Relaxed surfaces of Be2ZnO3 (Cmc21)

Miller indices refer to the conventional cell with roughly a = 8.6 Å, b = 5.0 Å, c = 4.6 Å. A slab's termination, or an adsorbate's site, needn't be the most stable one. Unless it was free, the lattice is the bulk crystal's, which may come from another functional.

A (100) slab (24 Be, 36 O and 12 Zn atoms), relaxed in r2SCAN:
72
Lattice="4.5828 0 0 0 9.9276 0 0 0 26.9003" pbc="T T F"
O 1.929 6.39 6.943
O 4.22 8.505 6.949
Zn 0.055 6.653 7.066
Zn 2.346 8.24 7.074
Be 2.249 5.697 8.382
Be 4.54 9.194 8.39
O 3.912 5.653 8.578
O 1.62 9.239 8.587
O 3.878 0.693 8.673
O 1.587 4.27 8.664
Be 2.368 0.677 8.779
Be 0.077 4.285 8.771
O 1.624 1.757 9.624
O 3.916 3.205 9.618
O 1.612 6.743 9.619
O 3.903 8.15 9.625
Be 4.551 1.678 9.721
Be 2.259 3.284 9.713
Be 4.552 6.672 9.789
Be 2.26 8.222 9.798
Zn 2.215 0.927 11.343
O 4.205 1.091 11.306
O 1.913 3.868 11.29
Zn 4.507 4.035 11.334
Zn 2.201 5.832 11.253
O 4.196 6.005 11.262
O 1.906 8.888 11.277
Zn 4.492 9.059 11.262
Be 4.543 1.676 12.817
Be 2.251 3.276 12.791
Be 4.546 6.654 12.757
Be 2.254 8.248 12.783
O 1.613 6.735 12.914
O 3.908 8.166 12.93
O 1.609 1.77 12.984
O 3.897 3.184 12.969
O 1.605 4.262 13.931
O 3.901 5.675 13.916
O 3.905 0.711 13.986
O 1.617 9.208 13.97
Be 2.254 0.792 14.143
Be 4.543 4.17 14.11
Be 2.251 5.77 14.083
Be 4.546 9.125 14.117
O 1.905 1.44 15.638
Zn 4.492 1.614 15.648
Zn 2.215 3.411 15.566
O 4.205 3.577 15.61
O 1.914 6.355 15.594
Zn 4.507 6.519 15.557
Zn 2.2 8.314 15.638
O 4.197 8.485 15.623
Be 2.261 0.774 17.111
Be 4.552 9.152 17.102
Be 4.55 4.162 17.187
Be 2.259 5.768 17.179
O 3.904 0.703 17.281
O 1.624 4.241 17.282
O 3.915 5.689 17.276
O 1.612 9.223 17.275
Be 2.368 3.161 18.129
Be 0.077 6.768 18.121
O 3.879 3.176 18.237
O 1.587 6.753 18.227
O 1.62 1.793 18.322
O 3.911 8.135 18.314
Be 4.541 1.748 18.518
Be 2.249 8.179 18.51
Zn 2.346 0.792 19.834
Zn 0.055 9.133 19.826
O 4.221 1.056 19.958
O 1.929 8.869 19.952
